Relaxed surfaces of SrCu2As2 (I4/mmm)

Miller indices refer to the conventional cell with roughly a = 4.2 Å, c = 10.2 Å. A slab's termination, or an adsorbate's site, needn't be the most stable one. Unless it was free, the lattice is the bulk crystal's, which may come from another functional.

A (103) slab (12 As, 12 Cu and 6 Sr atoms), relaxed in r2SCAN:
30
Lattice="4.1803 0 0 -2.0902 8.2951 0 0 0 30.4517" pbc="T T F"
Cu 2.09 2.085 8.163
As 0 7.927 8.294
As 0 3.266 8.374
Sr 2.09 5.652 8.354
Cu 0 0.784 8.454
Cu 0 6.954 10.594
As 0 4.451 10.728
Sr 2.09 1.996 11.1
As 2.09 7.917 11.507
Cu 2.09 5.461 11.616
Cu 0 3.539 13.123
As 0 1.104 13.612
As 2.09 4.52 13.911
Sr 0 6.977 13.961
Cu 2.09 2.145 14.377
Cu 0 0.62 16.075
Sr 0 4.083 16.49
As 2.09 6.54 16.541
As 2.09 1.661 16.84
Cu 0 7.521 17.329
Cu 2.09 5.599 18.836
As 2.09 3.143 18.944
Sr 0 0.769 19.352
As 0 6.609 19.724
Cu 0 4.107 19.858
Cu 2.09 1.981 21.997
Sr 2.09 5.408 22.097
As 0 7.794 22.078
As 0 3.133 22.158
Cu 0 0.68 22.288

A (001) slab (12 As, 12 Cu and 6 Sr atoms), relaxed in r2SCAN:
30
Lattice="5.9119 0 0 0 5.9119 0 0 0 31.6913" pbc="T T F"
Sr 0 0 8.203
As 2.956 0 9.241
As 0 2.956 9.243
Cu 1.519 1.517 10.551
Cu 4.393 1.517 10.551
Cu 1.519 4.395 10.551
Cu 4.393 4.395 10.551
As 0 0 11.921
As 2.956 2.956 11.935
Sr 2.956 0 13.144
Sr 0 2.956 13.141
As 0 0 14.533
As 2.956 2.956 14.527
Cu 1.474 1.478 15.846
Cu 4.437 1.478 15.846
Cu 1.474 4.434 15.846
Cu 4.437 4.434 15.846
As 2.956 0 17.165
As 0 2.956 17.158
Sr 2.956 2.956 18.547
Sr 0 0 18.551
As 2.956 0 19.756
As 0 2.956 19.77
Cu 1.519 1.439 21.14
Cu 4.393 1.439 21.14
Cu 1.519 4.473 21.14
Cu 4.393 4.473 21.14
As 0 0 22.448
As 2.956 2.956 22.45
Sr 0 2.956 23.488

A (116) slab (14 As, 14 Cu and 7 Sr atoms), relaxed in r2SCAN:
35
Lattice="5.9119 0 0 0 10.3984 0 0 0 25.3394" pbc="T T F"
As 0 3.69 7.694
Sr 0 0.611 8.126
Cu 1.211 5.584 8.535
Cu 4.701 5.584 8.535
As 0 7.723 8.508
As 2.956 1.13 9.109
Cu 1.536 3.109 9.501
Cu 4.376 3.109 9.501
Sr 2.956 8.33 9.628
As 2.956 5.083 10.042
As 0 9.059 10.746
Cu 1.577 0.635 11.081
Cu 4.335 0.635 11.081
Sr 0 5.723 11.308
As 0 2.54 11.472
As 2.956 6.463 12.321
Sr 2.956 3.151 12.67
Cu 1.388 8.35 12.67
Cu 4.524 8.35 12.67
As 2.956 10.237 13.018
As 0 3.762 13.868
Sr 0 0.579 14.031
Cu 1.577 5.667 14.259
Cu 4.335 5.667 14.259
As 0 7.642 14.593
As 2.956 1.219 15.297
Sr 2.956 8.371 15.712
Cu 1.536 3.193 15.839
Cu 4.376 3.193 15.839
As 2.956 5.172 16.231
Cu 1.211 0.719 16.805
Cu 4.701 0.719 16.805
As 0 8.978 16.831
Sr 0 5.692 17.213
As 0 2.612 17.645

A (105) slab (24 As, 24 Cu and 12 Sr atoms), relaxed in r2SCAN:
60
Lattice="8.3606 0 0 -2.0902 11.7774 0 0 0 26.9649" pbc="T T F"
Sr -0.003 0.425 7.959
As 2.086 2.624 8.108
As 6.272 2.626 8.112
Cu 2.108 4.859 8.815
Cu 6.251 4.862 8.819
Cu 4.179 3.331 9.117
Cu 0 3.404 9.186
As 0.003 5.88 9.415
As 4.177 5.896 9.433
Sr 2.092 8.309 9.707
Sr 6.269 8.266 9.786
As -0.017 10.682 9.813
As 4.199 10.678 9.821
Cu 2.126 1.342 10.199
Cu 6.232 1.339 10.201
Cu 2.088 11.314 10.988
Cu 6.274 11.285 11.101
As -0.001 2.004 11.383
As 4.179 2.009 11.367
Sr 2.094 4.407 11.683
Sr 6.265 4.403 11.684
As 0.007 6.996 11.809
As 4.175 6.982 11.824
Cu 4.176 9.543 11.978
Cu 0.004 9.558 11.973
Cu 2.09 7.455 13.034
Cu 6.273 7.427 13.055
As 6.271 9.944 13.211
As 2.09 9.976 13.2
Sr 6.268 0.646 13.48
Sr 2.093 0.652 13.485
As -0.001 3.132 13.754
As 4.181 3.1 13.765
Cu -0.002 5.649 13.91
Cu 4.181 5.621 13.931
Cu 2.094 3.532 14.986
Cu 6.266 3.518 14.992
As 2.095 6.093 15.141
As 6.264 6.08 15.156
Sr 0.005 8.673 15.28
Sr 4.176 8.669 15.282
As 2.091 11.067 15.598
As 6.271 11.072 15.582
Cu -0.004 1.791 15.864
Cu 4.182 1.762 15.977
Cu 0.039 11.737 16.764
Cu 4.144 11.734 16.765
As 2.072 2.397 17.144
As 6.288 2.394 17.152
Sr 0.001 4.81 17.179
Sr 4.178 4.767 17.258
As 2.094 7.18 17.532
As 6.268 7.196 17.55
Cu 2.092 9.745 17.848
Cu 6.27 9.671 17.779
Cu 0.019 8.213 18.146
Cu 4.162 8.217 18.15
As -0.002 10.45 18.853
As 4.184 10.452 18.857
Sr 0.003 0.874 19.005
